Relaxed surfaces of BaCaSrIn6O12 (P-6)

Miller indices refer to the conventional cell with roughly a = 9.9 Å, c = 3.3 Å. A slab's termination, or an adsorbate's site, needn't be the most stable one. Unless it was free, the lattice is the bulk crystal's, which may come from another functional.

A (11-20) slab (6 Ba, 6 Ca, 36 In, 72 O and 6 Sr atoms), relaxed in r2SCAN with the first 56 atoms held:
126
Lattice="6.5619 0 0 0 17.252 0 0 0 30.7407" pbc="T T F"
O 1.64 1.148 12.504
O 4.921 1.148 12.504
O 1.64 11.135 12.47
O 4.921 11.135 12.47
Ca 0 2.875 12.88
Ca 3.281 2.875 12.88
Ba 0 8.626 12.88
Ba 3.281 8.626 12.88
Sr 1.64 14.377 12.88
Sr 4.921 14.377 12.88
O 0 5.973 13.291
O 3.281 5.973 13.291
O 0 16.193 13.263
O 3.281 16.193 13.263
O 0 13.137 14.262
O 3.281 13.137 14.262
In 1.64 0.006 14.378
In 4.921 0.006 14.378
O 1.64 3.413 14.565
O 4.921 3.413 14.565
In 1.64 5.607 14.616
In 4.921 5.607 14.616
In 1.64 11.639 14.627
In 4.921 11.639 14.627
O 0 10.308 14.972
O 3.281 10.308 14.972
O 1.64 7.726 15.258
O 4.921 7.726 15.258
O 0 0.971 15.358
O 3.281 0.971 15.358
O 1.64 15.642 15.892
O 4.921 15.642 15.892
In 0 2.998 16.066
In 3.281 2.998 16.066
O 0 5.174 16.096
O 3.281 5.174 16.096
In 0 14.199 16.162
In 3.281 14.199 16.162
In 0 8.682 16.374
In 3.281 8.682 16.374
O 1.64 12.691 16.552
O 4.921 12.691 16.552
O 1.64 2.509 17.451
O 4.921 2.509 17.451
O 1.64 9.774 17.484
O 4.921 9.774 17.484
Ba 0 0 17.86
Ba 3.281 0 17.86
Sr 1.64 5.751 17.86
Sr 4.921 5.751 17.86
Ca 0 11.501 17.86
Ca 3.281 11.501 17.86
O 0 7.567 18.244
O 3.281 7.567 18.244
O 0 14.599 18.271
O 3.281 14.599 18.271
Ca 6.519 12.078 8.025
Sr 1.625 6.07 8.081
O 0.104 7.971 8.21
Ba 1.91 16.808 8.151
O 3.185 7.868 8.272
O 0.075 14.293 8.26
O 3.195 14.793 8.4
O 0.049 4.393 9.191
O 3.214 4.376 9.19
In 4.925 8.371 9.342
In 1.647 8.782 9.461
O 1.567 11.815 9.502
O 4.976 12.017 9.514
In 4.9 14.292 9.582
O 3.255 1.596 9.748
In 4.913 3.042 9.657
In 1.674 14.036 9.696
O 6.56 1.636 9.814
In 1.63 2.998 9.797
O 3.354 9.484 10.481
O 6.492 9.502 10.477
O 1.631 16.213 10.513
O 4.923 16.17 10.605
O 1.628 6.858 10.697
In 3.324 11.538 10.935
O 4.921 6.94 10.96
In 3.289 5.56 11.146
In 6.545 11.565 11.119
O 0.025 13.719 11.116
O 3.278 13.661 11.099
In 6.542 5.552 11.154
In 3.302 0.021 11.399
In 6.541 0.023 11.382
O 4.911 4.037 11.538
O 1.64 4.058 11.619
O -0.001 4.436 19.238
O 3.259 4.446 19.191
In 1.633 8.635 19.295
In 4.919 8.647 19.465
In 1.632 2.959 19.567
In 4.924 2.96 19.618
O 4.891 12.111 19.563
O 1.704 12.159 19.611
In 4.934 14.343 19.559
In 1.641 14.338 19.666
O 4.953 16.563 19.777
O 1.614 16.495 19.898
O 0.007 1.728 20.083
O 3.293 1.762 20.235
O 0.036 9.631 20.378
O 3.217 9.551 20.436
O 4.956 6.807 20.738
O 1.589 6.87 20.876
In 3.273 5.536 21.02
In 6.527 5.38 21.128
In 3.297 11.688 21.102
In 6.552 11.84 21.086
O 6.544 14.063 21.086
O 3.355 14.443 21.154
In 3.353 16.73 21.228
In 0.111 17.227 21.301
O 1.689 4.149 21.662
O 4.796 4.12 21.658
O 1.886 0.467 22.423
Ca 2.989 2.404 22.374
O 1.625 11.347 22.361
O 4.9 11.882 22.427
Ba 1.406 9.006 22.507
O 5.058 16.792 22.551
Sr 5.027 14.291 22.883

A (11-20) slab (3 Ba, 3 Ca, 18 In, 36 O and 3 Sr atoms), relaxed in r2SCAN with the first 21 atoms held:
63
Lattice="3.2809 0 0 0 17.252 0 0 0 29.8424" pbc="T T F"
O 1.64 2.509 12.88
O 1.64 9.774 12.914
Ba 0 0 13.29
Sr 1.64 5.751 13.29
Ca 0 11.501 13.29
O 0 7.567 13.673
O 0 14.599 13.701
O 0 4.511 14.671
In 1.64 8.632 14.788
In 1.64 3.013 15.037
O 1.64 12.039 14.975
In 1.64 14.233 15.026
O 0 1.682 15.382
O 1.64 16.352 15.668
O 0 9.597 15.768
O 1.64 7.016 16.302
In 0 11.624 16.476
O 0 13.8 16.506
In 0 5.573 16.572
In 0 0.056 16.784
O 1.64 4.065 16.962
O 1.64 1.773 8.102
O 1.64 10.48 8.178
Ca 0 3.204 8.356
Ba 0 8.737 8.455
Sr 1.64 14.627 8.505
O 0 5.721 8.648
O 0 16.308 8.702
O 0 13.136 9.531
In 1.64 0.246 9.609
O 1.64 3.465 10.041
In 1.64 5.674 10.012
In 1.64 11.609 9.999
O 0 10.398 10.618
O 1.64 7.746 10.704
O 0 0.995 10.827
O 1.64 15.572 11.172
In 0 3.004 11.515
O 0 5.185 11.546
In 0 14.198 11.554
In 0 8.702 11.839
O 1.64 12.712 11.931
O 1.64 1.148 17.906
O 1.64 10.995 17.859
Ca 0 2.828 18.09
Ba 0 8.652 18.165
Sr 1.64 14.398 18.294
O 0 5.973 18.726
O 0 16.247 18.663
O 0 12.988 19.505
O 1.64 3.39 19.813
In 1.64 17.223 19.843
In 1.64 11.614 20.044
In 1.64 5.609 20.091
O 0 10.235 20.415
O 1.64 7.713 20.631
O 0 1.046 20.813
O 1.64 15.404 20.955
In 0 3.034 21.128
In 0 14.074 21.415
O 0 5.032 21.486
In 0 8.582 21.654
O 1.64 12.799 21.871

A (10-10) slab (2 Ba, 2 Ca, 12 In, 24 O and 2 Sr atoms), relaxed in r2SCAN with the first 18 atoms held:
42
Lattice="3.2809 0 0 0 9.9605 0 0 0 32.5015" pbc="T T F"
O 1.64 8.276 12.373
O 1.64 1.308 13.024
O 0 3.599 13.47
O 0 6.745 14.133
In 0 1.699 14.532
In 1.64 8.225 14.566
Sr 1.64 4.98 14.71
O 0 9.55 14.932
O 1.64 1.968 15.975
O 0 4.597 16.526
O 1.64 7.582 16.685
Ba 0 0 17.585
In 1.64 3.482 17.591
In 0 6.467 17.641
O 0 2.503 18.556
O 1.64 5.356 18.733
O 0 7.868 19.267
O 1.64 0.41 20.095
O 0 9.565 7.938
O 1.64 2.85 8.359
In 0 1.516 8.923
In 1.64 8.653 8.949
Ba 0 4.733 9.106
O 0 7.389 9.725
O 1.64 0.429 10.147
O 0 2.796 10.746
O 1.64 5.396 11.44
Ca 0 0.093 11.819
In 0 6.812 11.905
In 1.64 3.22 12.002
Ca 0 5.027 20.472
In 0 1.734 20.583
In 1.64 8.21 20.615
O 1.64 3.199 20.997
O 1.64 6.281 21.622
O 0 8.729 22.032
O 0 1.753 23.049
In 1.64 3.313 23.107
In 0 6.714 23.256
O 0 4.552 23.467
Sr 1.64 9.776 23.455
O 1.64 7.534 24.258

A (11-21) slab (4 Ba, 4 Ca, 24 In, 48 O and 4 Sr atoms), relaxed in r2SCAN with the first 32 atoms held:
84
Lattice="10.4869 0 0 -3.7037 9.8111 0 0 0 26.6496" pbc="T T F"
In 1.466 7.392 11.632
O -0.339 8.609 11.649
In 6.398 3.884 11.685
In 0.348 0.601 11.802
In 5.241 7.592 12.074
In 4.225 0.803 12.205
In -0.741 4.225 12.211
O 2.35 9.401 12.176
Ca 7.81 1.184 12.62
O 2.177 1.566 12.558
Ba 3.079 4.454 12.62
O 5.067 2.663 12.846
O 7.16 8.494 12.83
O 5.851 5.633 12.907
O 7.966 3.501 13.27
O -1.287 6.07 13.38
O 9.923 1.202 13.783
O 0.702 3.973 13.771
O 1.723 6.905 13.764
O 4.496 8.21 13.983
Sr -1.138 8.467 13.99
O 4.391 0.282 14.389
In 7.424 5.369 14.425
In 2.493 8.876 14.372
In 1.375 2.086 14.542
In 6.268 9.077 14.814
O 7.08 1.075 14.916
In 5.252 2.287 14.944
In 0.285 5.71 14.95
O 3.203 3.051 15.298
Ca 8.836 2.668 15.36
Ba 4.106 5.939 15.36
O 6.887 3.217 8.029
Sr 7.685 5.469 8.261
O 9.583 1.114 8.434
O -0.598 4.205 8.391
O 4.245 8.09 8.485
O 2.456 5.056 8.637
O -1.164 7.144 8.793
Ba 1.33 2.498 8.869
In 0.576 5.879 8.996
In 5.369 2.59 9.176
In 6.019 8.988 9.153
In 8.62 2.707 9.373
In 4.066 6.179 9.36
O 1.389 7.939 9.523
In -0.486 8.975 9.525
O 4.062 1.104 9.775
Ca 3.069 9.431 9.87
O -2.503 9.597 9.925
O 6.19 6.938 9.978
O 4.773 4.248 10.271
O 6.891 1.944 10.57
O 8.107 4.572 10.632
O -0.386 2.464 11.041
O 0.579 5.537 11.133
O 5.164 9.516 11.126
Sr -2.181 6.951 11.183
O 3.469 6.752 11.322
O 6.107 4.125 15.534
O 1.431 0.193 15.559
O 6.888 7.134 15.682
O -1.479 4.998 15.994
O -0.208 7.596 16.115
O 1.785 5.355 16.512
O 0.318 2.695 16.593
Sr 3.599 0.177 16.945
O 5.449 9.699 16.856
In 7.199 0.691 17.047
O 2.608 8.494 16.957
O 5.36 1.781 17.129
In -1.964 6.883 17.216
In 2.608 3.516 17.281
In 0.58 0.75 17.47
In 6.178 3.814 17.628
In 1.254 7.036 17.583
O 7.944 2.558 17.7
O 4.279 4.746 17.851
Ca -0.988 4.156 18.054
O -2.659 8.632 18.219
O 2.291 1.741 18.265
O 7.3 5.475 18.336
Ba 5.636 7.386 18.43
O -0.281 6.273 18.623

A (10-11) slab (4 Ba, 4 Ca, 24 In, 48 O and 4 Sr atoms), relaxed in r2SCAN with the first 33 atoms held:
84
Lattice="9.9605 0 0 4.9802 9.2289 0 0 0 28.404" pbc="T T F"
In 6.727 8.163 11.967
O 5.363 3.323 12.053
O 11.645 7.788 12.11
O 8.652 7.179 12.341
In 3.494 2.281 12.449
Ba 9.96 2.333 12.43
O 7.458 1.425 12.775
Sr 4.98 5.603 12.941
In 11.696 5.738 12.89
O 2.092 0.761 13.028
O 7.992 4.421 13.391
In 13.146 8.76 13.495
Ca 9.96 8.874 13.452
O 2.378 3.757 13.643
In 6.478 2.91 13.965
O 6.362 7.346 14.033
O 13.176 6.725 14.269
O 4.604 1.843 14.371
In 8.262 6.353 14.411
O 10.371 5.979 14.553
O 9.551 0.57 14.855
In 1.747 0.1 15.034
O 5.363 4.489 15.12
O 11.645 8.954 15.176
O 8.652 8.345 15.408
In 3.494 3.447 15.516
Ba 9.96 3.499 15.496
O 7.458 2.592 15.841
Sr 4.98 6.77 16.007
In 11.696 6.904 15.956
O 2.092 1.927 16.094
Ca 4.98 0.812 16.518
O 7.992 5.587 16.457
O 6.688 5.147 7.912
O 10.266 3.466 8.484
In 8.471 4.386 8.487
Ba 9.59 0.804 8.72
O 4.749 7.464 8.843
In 6.74 6.965 8.991
O 5.13 2.187 9.051
O 11.692 6.504 9.231
O 8.714 6.25 9.479
In 3.481 1.234 9.62
Sr 4.983 4.489 9.629
O 7.114 8.947 9.719
O 7.461 0.199 9.796
In 11.495 4.579 9.864
O 7.853 3.384 10.31
Ca 10.187 7.746 10.341
In 13.215 7.49 10.376
O 2.335 2.694 10.594
In 6.488 1.748 10.804
O 6.349 6.203 11.013
O 3.245 5.464 11.254
O 4.581 0.653 11.373
In 8.233 5.235 11.416
O 10.308 4.765 11.597
O 4.609 8.531 11.868
In 8.21 0.681 16.481
O 12.449 4.954 16.744
In 6.46 4.115 16.86
O 6.297 8.507 17.209
O 13.271 7.959 17.308
O 4.693 2.964 17.405
In 8.242 7.503 17.6
O 10.408 7.179 17.751
O 9.588 1.733 17.896
In 1.766 1.305 18.023
O 5.477 5.559 18.109
O 3.585 0.256 18.389
O 6.563 0.898 18.397
In 3.61 4.563 18.641
In 11.955 8.03 18.97
O 2.309 2.93 19.237
Ba 10.38 4.869 19.227
Sr 5.154 7.714 19.28
In 8.219 1.661 19.504
Ca 4.591 1.868 19.494
O 7.616 6.717 19.594
O 12.625 6.169 19.651
In 6.666 4.953 19.903
O 8.226 3.612 19.955
O 5.006 3.906 20.303
O 13.354 9.039 20.283

A (0001) slab (8 Ba, 8 Ca, 48 In, 96 O and 8 Sr atoms), relaxed in r2SCAN:
168
Lattice="9.9605 0 0 0 17.252 0 0 0 28.9237" pbc="T T F"
O 7.62 10.097 7.696
Sr 0.281 11.003 7.906
O 9.855 14.813 7.878
O 2.585 10.35 7.959
O 4.295 16.026 7.991
O 3.527 13.223 8.077
O 6.729 14.057 8.144
In 6.793 11.929 8.153
In 1.798 14.209 8.183
In 6.233 16.375 8.201
Ba 4.148 8.743 8.347
Ba 0.201 0.057 8.991
O 2.21 7.329 9.297
O 0.234 2.598 9.367
O 7.644 6.959 9.4
O 7.816 16.375 9.45
O 5.568 0.799 9.489
O 3.134 3.582 9.513
O 6.579 4.09 9.54
In 8.08 8.946 9.472
O 5.346 11.395 9.545
In 3.153 11.656 9.508
In 8.47 14.267 9.489
O 8.314 12.142 9.583
O 1.229 12.696 9.629
O 0.108 9.537 9.655
Ca 4.89 14.117 9.655
O 2.07 15.652 9.71
In 3.653 17.082 9.721
In 8.302 3.107 9.839
In 3.108 5.566 9.803
Ca 9.822 6.129 9.793
Sr 4.995 2.854 10.861
In 1.667 3.03 11.005
In 6.796 5.697 10.982
O 2.489 0.954 11.06
O 4.64 6.15 11.108
In 1.463 8.58 11.087
O 2.916 10.198 11.111
O 8.746 4.656 11.238
O 1.594 5.217 11.249
O 3.588 13.131 11.245
O 6.684 13.845 11.22
O 4.718 15.999 11.216
O 8.032 1.581 11.285
O 7.352 9.67 11.286
Sr 9.919 11.44 11.286
In 6.685 11.711 11.296
In 1.699 14.217 11.33
O 9.571 14.749 11.252
In 6.583 17.242 11.25
O 9.679 7.455 11.462
Ba 4.986 8.641 12.448
O 5.378 1.056 12.737
O 0.419 2.656 12.733
O 3.221 3.468 12.715
O 6.382 4.124 12.714
O 7.06 6.978 12.72
O 2.522 7.645 12.741
Ba 0.024 0.001 12.796
In 3.224 11.639 12.827
In 8.172 14.236 12.844
In 3.544 17.198 12.84
In 8.256 3.071 12.893
In 3.205 5.612 12.856
Ca 0.028 5.731 12.911
In 8.506 8.572 12.863
O 0.408 9.707 12.904
O 5.352 11.324 12.891
O 8.19 12.074 12.903
O 1.346 12.732 12.908
Ca 4.976 14.328 12.86
O 2.14 15.574 12.895
O 7.499 16.272 12.87
Sr 4.981 2.877 14.317
In 6.712 5.629 14.341
O 2.435 0.92 14.418
In 1.749 2.999 14.37
O 4.58 6.088 14.44
In 1.533 8.607 14.407
O 3.006 10.231 14.447
O 4.641 16.097 14.409
O 7.986 1.605 14.477
O 8.628 4.562 14.46
O 1.698 5.202 14.457
O 9.622 7.471 14.514
O 7.415 9.546 14.506
O 3.648 13.188 14.464
O 6.678 13.828 14.466
O 9.56 14.714 14.484
In 6.514 17.233 14.516
Sr 0.001 11.503 14.607
In 6.729 11.625 14.553
In 1.732 14.255 14.583
O 5.388 1.081 16.019
O 0.372 2.698 16.033
O 3.21 3.448 16.021
O 6.326 4.106 16.015
O 7.12 6.948 16.029
In 3.276 11.697 16.031
Ca 5.008 14.357 16.012
In 8.204 3.013 16.097
In 3.192 5.61 16.08
Ca 9.956 5.702 16.064
O 2.519 7.646 16.054
Ba 5.004 8.627 16.128
In 8.524 8.572 16.084
In 8.185 14.238 16.067
In 3.526 17.198 16.061
O 0.398 9.682 16.187
O 5.4 11.282 16.191
O 8.201 12.094 16.209
O 1.402 12.75 16.21
O 2.08 15.604 16.203
O 7.502 16.271 16.183
Ba 0.006 0.015 16.476
O 4.698 16.081 17.462
O 2.372 1.044 17.638
Sr 4.939 2.814 17.638
In 1.705 3.085 17.627
In 6.68 5.59 17.594
O 3.052 10.207 17.638
O 8.568 4.505 17.678
O 1.704 5.219 17.704
O 4.591 6.123 17.671
O 9.698 7.373 17.707
In 1.603 8.616 17.674
O 3.765 13.282 17.685
O 6.574 13.843 17.675
O 7.897 1.572 17.812
O 9.621 14.776 17.815
In 6.443 17.206 17.837
O 7.469 9.58 17.864
In 6.647 11.656 17.919
In 1.815 14.323 17.942
Sr 0.015 11.48 18.063
In 3.322 11.733 19.085
In 8.089 14.192 19.12
Ca 4.842 14.755 19.131
O 7.05 7.026 19.214
In 8.634 8.456 19.203
O 5.088 0.911 19.268
O 3.334 3.516 19.341
O 6.21 4.07 19.295
Ca 9.87 5.491 19.269
O 0.366 2.769 19.379
In 8.133 3.03 19.416
In 3.49 5.641 19.435
O 0.588 9.425 19.435
O 8.115 12.208 19.411
O 1.599 12.716 19.384
In 3.1 0.32 19.452
O 2.836 7.749 19.474
O 2.663 15.585 19.524
O 5.214 11.224 19.556
O 7.191 15.955 19.626
Ba 5.181 8.683 19.933
Ba 9.128 0.117 20.576
In 6.778 5.583 20.741
In 1.252 7.749 20.722
In 1.813 3.303 20.771
O 8.507 4.597 20.847
O 1.749 5.431 20.78
O 9.276 7.4 20.933
O 7.565 1.724 20.965
Sr 5.261 2.377 21.018
O 4.875 6.187 21.045
O 2.64 1.471 21.228
